Relaxed structures: amorphous Sb60As10S21Te9

A learned potential made each cell by melting and quenching, and DFT then relaxed it at 0 K.

A cell of the glass, with its volume free (10 As, 21 S, 60 Sb and 9 Te atoms), relaxed in r2SCAN+rVV10:
100
Lattice="14.4393 0 0 0 14.4393 0 0 0 14.4393" pbc="T T T"
S 6.455 11.93 0.072
Sb 13.127 12.222 0.212
Sb 11.858 2.106 0.28
Sb 7.613 0.429 0.365
Sb 5.831 5.685 0.569
S 4.949 1.105 0.725
S 0.781 10.761 0.752
S 13.481 4.9 0.898
S 2.035 6.864 1.198
As 14.022 0.988 1.419
Sb 8.338 3.006 1.605
Sb 9.181 8.054 1.662
Sb 3.18 9.038 1.709
S 9.477 10.566 1.775
Sb 12.888 8.713 1.91
Sb 0.731 3.375 1.954
Sb 3.856 4.665 2.385
Sb 5.816 7.948 2.386
Sb 7.136 11.423 2.398
Sb 2.172 13.223 2.439
S 7.778 13.768 2.758
S 4.145 11.829 2.919
Sb 0.348 6.833 3.092
S 11.109 7.617 3.215
Sb 6.019 2.936 3.348
S 12.908 10.809 3.297
As 2.76 1.047 3.812
Sb 9.616 1.82 3.929
Sb 11.853 3.654 3.877
Sb 13.378 1.148 4.008
Sb 11.083 13.796 3.961
Sb 4.478 6.542 4.539
Sb 5.175 0.526 4.787
Sb 1.79 8.8 4.769
Te 8.876 5.729 5.05
Sb 0.19 11.235 4.981
Sb 4.499 10.202 5.158
Te 7.834 9.841 5.507
Sb 6.385 4.571 5.677
Te 13.057 7.276 5.74
Sb 8.152 13.052 6.048
Sb 2.056 0.244 6.266
Sb 10.935 10.297 6.265
Sb 8.11 1.595 6.365
Sb 0.476 3.556 6.374
Sb 12.241 4.653 6.58
As 11.716 13.966 6.614
S 13.382 10.814 7.047
Sb 3.534 12.245 6.974
Sb 4.18 2.068 7.113
Sb 7.984 7.495 7.098
As 0.87 7.711 7.079
As 2.067 5.545 7.29
Sb 10.69 1.798 7.582
Te 4.43 8.607 7.685
As 10.16 12.452 7.726
Sb 6.123 12.83 8.044
Sb 10.034 8.843 8.617
Sb 14.223 13.812 8.697
Te 14.136 2.242 8.887
Sb 5.388 5.641 9.02
Sb 6.144 1.062 9.127
Sb 12.435 7.215 9.228
Sb 2.588 10.128 9.17
Te 8.018 4.588 9.414
Sb 6.46 10.495 9.837
Sb 1.286 5.529 9.891
Te 9.845 0.805 10.044
S 1.879 13.361 9.983
Sb 13.639 9.731 10.084
Sb 2.629 1.192 10.751
Sb 11.128 3.704 10.787
As 2.198 7.883 10.831
S 4.241 11.11 10.75
Sb 3.759 4.261 11.013
Te 5.888 7.5 11.112
Sb 11.295 10.987 11.202
Sb 12.362 13.79 11.175
S 7.656 12.073 11.253
S 11.835 6.236 11.428
As 5.039 0.223 11.476
Sb 13.304 2.366 12.213
Sb 7.905 5.213 12.203
Sb 9.55 7.641 12.247
As 0.309 8.624 12.232
S 14.313 12.948 12.65
S 9.789 3.693 12.81
Sb 3.814 6.555 12.885
Sb 5.807 2.293 13.037
Sb 0.06 4.875 13.033
Sb 1.834 10.777 12.97
As 1.561 1.033 13.247
S 11.948 10.363 13.499
Sb 8.52 11.101 13.452
S 7.604 8.801 13.577
S 3.853 9.485 13.846
Sb 2.431 3.421 14.015
Te 10.551 14.152 13.956
Sb 3.408 13.761 14.264
S 10.689 7.161 14.361

A cell of the glass, with its volume free (10 As, 21 S, 60 Sb and 9 Te atoms), relaxed in r2SCAN+rVV10:
100
Lattice="14.3749 0 0 0 14.3749 0 0 0 14.3749" pbc="T T T"
S 3.316 0.612 0.115
S 8.94 4.468 0.078
As 10.128 8.487 0.524
Sb 2.74 4.99 0.59
Sb 1.011 14.141 0.558
Te 12.358 12.651 0.693
Sb 3.448 8.903 0.915
Sb 9.278 1.051 1.151
Sb 10.565 5.443 1.72
Te 13.375 2.346 1.777
S 5.804 2.964 1.932
Sb 13.81 8.4 1.873
As 6.679 7.217 1.992
Sb 7.062 9.955 2.06
Sb 10.121 12.961 2.419
As 6.25 13.9 2.429
Sb 4.1 1.174 2.488
Sb 0.48 5.673 2.645
As 1.639 9.695 2.73
Sb 4.696 11.756 2.695
Sb 4.325 6.014 2.77
Sb 11.556 9.86 2.824
Sb 10.902 2.864 3.076
Te 1.357 13.439 3.345
Sb 8.288 5.754 3.545
Sb 2.234 7.483 4.154
Sb 13.677 0.759 4.286
Sb 6.262 3.544 4.312
S 12.362 6.259 4.352
As 11.143 14.193 4.531
S 8.28 2.121 4.552
Sb 1.266 3.435 4.554
Sb 10.248 7.88 4.598
Te 7.96 9.844 4.667
Sb 13.334 10.639 5.131
S 5.017 1.305 5.217
Sb 4.799 12.344 5.528
Sb 11.411 4.357 5.561
Sb 7.667 13.041 5.59
S 3.15 4.492 5.83
Sb 4.905 9.43 5.805
Sb 11.005 12.028 6.076
Sb 6.418 6.28 6.499
Sb 3.235 2.175 6.648
Sb 13.779 3.265 6.793
Sb 7.739 1.328 6.85
Sb 1.185 12.045 6.919
S 14.165 14.206 6.999
As 13.323 8.805 7.114
S 2.819 9.648 7.252
Sb 10.584 8.566 7.415
As 8.211 4.569 7.549
Sb 2.431 7.231 7.678
S 7.659 11.731 7.705
Te 10.431 1.548 7.8
S 14.237 5.46 7.8
Sb 6.563 8.711 8.094
Sb 10.538 5.773 8.228
Sb 12.145 13.441 8.289
As 13.767 10.813 8.522
As 4.936 6.7 8.731
Sb 4.802 3.197 9.007
Sb 2.601 13.441 9.172
S 5.529 0.893 9.424
Sb 4.564 11.304 9.428
S 1.349 2.428 9.456
Sb 8.475 13.164 9.571
S 10.096 11.262 9.831
Sb 7.144 4.693 10.009
S 1.561 7.575 9.987
S 12.317 3.496 10.194
Sb 14.178 5.217 10.286
Te 12.361 7.471 10.463
Sb 13.798 1.536 10.852
S 0.917 12.939 10.916
Sb 9.67 6.494 10.987
Sb 0.472 10.502 10.987
Te 8.279 2.284 11.171
Sb 2.829 3.101 11.352
As 3.134 10.236 11.38
Sb 6.388 12.284 11.431
Sb 3.784 7.595 11.516
Sb 7.737 9.741 11.503
Sb 4.251 0.552 11.605
S 10.363 13.946 11.881
Sb 11.328 11.69 11.982
Sb 10.605 4.068 12.441
S 0.608 2.296 12.782
Te 5.291 5.106 13.011
S 5.979 8.829 13.071
Sb 6.254 1.962 13.241
Sb 1.741 7.341 13.618
Sb 12.475 8.31 13.633
Sb 11.595 0.809 13.77
Te 12.921 5.474 13.814
Sb 7.509 6.738 13.756
Sb 9.238 10.751 13.773
Sb 3.676 11.422 13.819
S 1.301 11.729 14.307
Sb 7.234 13.798 14.275

A cell of the glass, with its volume free (10 As, 21 S, 60 Sb and 9 Te atoms), relaxed in r2SCAN+rVV10:
100
Lattice="14.3689 0 0 0 14.3689 0 0 0 14.3689" pbc="T T T"
S 2.555 6.736 0.02
Sb 2.45 12.622 0.184
Te 9.908 8.68 0.273
As 2.646 9.9 0.283
S 9.116 4.931 0.727
Sb 11.267 2.569 0.768
Sb 6.317 7.757 0.769
Sb 12.376 10.116 0.774
Sb 11.355 6.28 0.997
S 13.627 8.02 1.024
Sb 13.236 0.506 1.139
Sb 5.332 1.076 1.533
S 0.085 4.596 1.465
S 4.345 12.963 1.721
Te 5.611 4.073 1.858
As 7.963 0.604 2.112
Sb 0.437 11.982 2.193
Sb 0.852 2.365 2.257
Sb 2.336 5.716 2.356
S 4.521 7.722 2.508
Sb 7.533 11.592 2.492
As 2.109 9.94 2.724
Sb 8.198 5.192 2.964
Sb 10.13 12.815 3.075
S 11.032 2.154 3.231
Sb 11.135 10.101 3.395
Sb 0.622 7.819 3.583
Sb 8.713 2.42 3.934
Te 10.847 6.497 3.851
Sb 8.043 9.117 3.907
Te 1.367 13.708 4.204
Sb 4.435 0.755 4.414
Sb 5.346 12.353 4.389
S 2.5 3.999 4.824
Sb 12.636 4.367 4.785
Sb 5.404 8.128 4.802
Sb 3.269 10.083 5.226
Te 13.295 10.595 5.18
Sb 13.099 13.474 5.327
Sb 5.13 4.881 5.491
S 2.146 7.854 5.584
Sb 8.642 13.339 5.552
Sb 6.169 2.126 6.221
S 13.992 2.227 6.194
S 10.748 3.805 6.296
Sb 9.161 10.452 6.268
S 7.421 5.602 6.539
Sb 13.753 6.123 6.854
Sb 11.503 8.41 6.947
Sb 1.463 3.818 7.009
As 5.894 12.438 7.101
As 10.431 14.318 7.145
Sb 2.647 0.705 7.542
Sb 6.646 9.925 7.56
S 4.161 5.44 7.663
Sb 14.066 13.568 8.045
Sb 3.396 12.184 8.076
As 12.921 1.671 8.188
S 4.729 1.85 8.294
Sb 8.852 1.696 8.392
Sb 11.758 4.649 8.401
Sb 0.485 10.299 8.43
Sb 6.359 6.16 8.643
Te 9.744 6.799 8.675
Sb 11.471 12.346 8.873
Sb 1.883 7.937 9.41
Sb 12.309 9.503 9.41
Sb 6.726 14.277 9.407
As 0.211 2.829 9.661
S 7.448 10.065 9.882
S 6.723 4.061 9.954
S 14.258 6.616 9.995
As 1.671 0.933 10.102
Sb 8.651 12.198 10.249
Te 10.402 1.674 10.754
Te 4.277 12.487 10.819
S 2.553 4.66 11.119
Sb 0.887 11.568 11.066
Sb 3.564 2.452 11.276
Sb 4.516 9.612 11.321
Sb 9.951 7.981 11.422
S 6.847 1.072 11.61
Sb 12.049 13.508 11.571
As 1.89 9.173 11.823
Sb 13.263 2.811 12.013
Sb 8.037 4.55 12.011
S 7.693 7.01 11.982
Te 11.449 5.666 12.135
S 13.102 11.191 12.212
Sb 13.924 7.146 12.413
Sb 0.243 0.426 12.926
Sb 8.092 11.772 13.047
Sb 4.626 6.614 13.08
Sb 0.989 4.545 13.156
Sb 6.01 13.811 13.187
Sb 5.521 3.899 13.433
Sb 5.256 10.266 14.103
Sb 10.426 13.161 14.093
Sb 2.53 1.902 14.156
As 9.1 1.15 14.322

A cell of the glass, with its volume free (10 As, 21 S, 60 Sb and 9 Te atoms), relaxed in r2SCAN+rVV10:
100
Lattice="14.3393 0 0 0 14.3393 0 0 0 14.3393" pbc="T T T"
Te 2.202 11.59 0.322
Te 10.069 10.647 0.411
Sb 12.61 12.268 0.371
S 5.675 7.723 0.855
Sb 10.106 7.885 1.095
Sb 13.632 8.346 1.17
Sb 7.399 2.225 1.252
Sb 2.086 7.556 1.415
Sb 12.837 4.386 1.458
S 7.477 14.088 1.484
Te 1.581 1.173 1.699
S 10.44 4.07 1.807
Sb 4.607 11.031 1.972
S 4.486 4.599 2.125
As 11.595 0.471 2.209
Sb 6.451 6.094 2.573
As 13.221 10.371 2.918
Sb 13.622 2.044 2.991
Sb 1.091 11.876 2.979
S 4.255 13.203 3.026
Sb 5.097 2.402 3.142
S 8.881 8.474 3.17
Sb 1.621 5.405 3.378
Sb 9.868 2.082 3.477
As 7.307 11.22 3.584
Sb 6.59 13.803 3.836
Te 13.209 5.9 3.93
Sb 2.779 9.675 3.883
Sb 9.938 11.918 3.996
S 5.27 7.512 4.2
Sb 9.352 6.597 4.725
Te 13.506 13.683 5.008
S 9.208 14.004 5.029
S 2.246 2.292 5.083
Sb 14.132 9.135 5.112
Te 6.521 3.762 5.232
Sb 11.597 2.841 5.75
Sb 2.699 6.801 5.769
Sb 2.436 14.214 5.757
Sb 11.342 8.275 5.996
As 3.951 10.956 5.987
Sb 6.644 10.446 6.058
Sb 6.897 7.449 6.162
S 4.8 0.342 6.559
Sb 9.871 10.614 6.582
Sb 0.133 11.473 6.744
Sb 11.563 0.163 6.948
As 9.608 4.086 7.165
Sb 7.97 1.95 7.349
Sb 4.582 5.138 7.303
Sb 2.714 2.952 7.417
S 0.774 6.589 7.358
Sb 0.172 4.207 7.548
Sb 3.864 9.002 7.793
Sb 11.986 11.586 8.325
Sb 6.973 12.833 8.271
As 1.78 0.224 8.379
Sb 11.195 7.26 8.686
As 8.635 7.965 8.666
Sb 13.624 0.861 8.967
Sb 1.378 9.686 9.024
Sb 4.824 0.271 9.085
S 9.819 1.148 9.255
As 6.185 2.618 9.289
Sb 10.995 3.332 9.362
Sb 7.616 5.557 9.418
S 12.341 9.298 9.527
Sb 5.665 10.586 9.561
As 3.403 6.127 9.767
Sb 2.129 12.246 9.973
Sb 9.068 12.237 10.185
Sb 0.51 3.721 10.41
S 13.773 5.949 10.629
S 2.993 4.122 10.706
Sb 8.101 9.552 10.826
Sb 13.809 12.956 10.856
Sb 5.644 6.843 11.107
Sb 7.814 1.899 11.305
Sb 1.597 7.784 11.438
Sb 9.31 4.424 11.487
S 5.531 13.669 11.839
Sb 11.234 9.807 12.009
Sb 4.159 11.074 12.077
S 2.377 0.98 12.167
S 10.791 7.42 12.24
S 3.588 8.689 12.599
Sb 7.875 13.197 12.704
Te 13.032 2.486 13.011
Sb 13.119 6.327 13.02
S 11.172 13.475 13.048
Sb 13.961 10.08 13.142
As 5.91 2.488 13.25
Sb 0.357 0.127 13.433
Sb 5.083 5.08 13.478
Sb 4.213 0.456 13.7
Te 1.636 5.52 13.738
Sb 7.686 7.612 13.712
Te 6.7 10.717 13.683
Sb 10.69 1.357 14.15
S 7.508 5.116 14.097

A cell of the glass, with its volume free (10 As, 21 S, 60 Sb and 9 Te atoms), relaxed in r2SCAN+rVV10:
100
Lattice="14.417 0 0 0 14.417 0 0 0 14.417" pbc="T T T"
Sb 12.346 7.514 0.156
Sb 6.763 13.926 0.472
Sb 5.33 3.751 0.733
As 9.455 13.475 0.68
Te 11.738 4.814 0.845
Sb 1.43 3.072 0.987
Sb 9.949 8.929 1.049
Sb 10.778 1.44 1.125
Sb 12.338 12.022 1.25
Sb 1.942 12.66 1.345
As 3.68 1.67 1.363
As 13.014 0.157 1.826
Sb 8.733 6.384 1.833
Sb 3.791 10.382 1.808
S 0.127 11.119 1.964
Sb 1.276 7.069 2.112
As 4.157 5.7 2.257
Sb 6.098 7.562 2.446
S 13.277 7.983 2.463
Te 7.221 3.27 2.797
Sb 7.808 10.64 3.217
Sb 6.29 0.133 3.363
S 10.362 1.99 3.517
Sb 0.11 3.241 3.522
As 2.08 9.183 3.546
Sb 9.334 13.092 3.619
As 3.876 1.261 3.76
Sb 5.278 11.803 3.799
Sb 11.496 11.194 3.904
Sb 1.647 14.088 3.883
Sb 12.718 5.781 3.983
Sb 5.043 4.352 4.397
Sb 12.439 1.53 4.931
S 12.994 12.673 5.228
Sb 6.282 6.822 5.289
Sb 2.866 7.383 5.408
Te 10.592 7.555 5.377
S 2.319 12.304 5.475
Sb 2.024 3.726 5.598
Sb 0.271 10.905 5.61
Sb 8.77 5.335 5.674
Sb 7.908 9.575 5.915
S 12.131 3.897 5.968
Sb 14.318 7.137 5.984
Sb 8.738 13.414 6.47
Sb 5.417 10.91 6.783
Sb 2.486 1.195 7.038
Te 6.509 3.261 7.123
Te 10.444 1.007 7.329
Sb 14.204 4.506 7.289
As 9.67 11.066 7.259
As 3.254 9.104 7.444
Sb 6.086 13.849 7.494
Te 14.211 1.008 7.759
Sb 11.679 8.307 8.095
S 2.843 5.711 8.161
S 0.149 10.816 8.161
Sb 8.046 5.954 8.389
Sb 12.499 12.063 8.621
Sb 4.623 7.339 8.929
S 9.389 8.038 8.948
S 6.304 9.89 9.111
S 2.901 13.18 9.156
As 3.677 2.132 9.29
Sb 8.12 2.504 9.298
S 9.743 4.368 9.289
Sb 8.51 10.845 9.672
Sb 2.028 4.129 9.878
Sb 12.523 6.088 9.924
Sb 2.657 10.857 9.992
Sb 7.225 13.5 10.034
S 11.806 10.311 10.293
Sb 11.946 1.74 10.361
Sb 0.453 7.646 10.581
Sb 13.585 13.832 10.6
Sb 2.3 0.406 10.921
S 6.75 3.801 11.054
S 3.734 8.178 11.225
Sb 5.252 11.723 11.292
Sb 5.651 1.721 11.786
S 10.033 1.3 11.899
S 11.06 6.814 11.85
Sb 7.626 7.119 11.949
Sb 3.612 5.18 12.037
Sb 13.434 9.634 12.119
Te 13.63 2.856 12.397
Te 1.254 11.355 12.403
Sb 10.012 13.296 12.384
S 12.418 13.002 12.695
S 3.52 2.775 12.779
Sb 10.393 4.597 12.76
Sb 8.94 9.549 12.844
Sb 0.955 6.098 13.031
Te 4.068 13.661 13.017
Sb 5.202 7.919 13.242
Sb 6.348 10.567 13.749
S 7.137 1.711 13.847
As 8.043 5.371 13.877
Sb 0.192 0.748 14.134
S 1.728 8.076 14.338
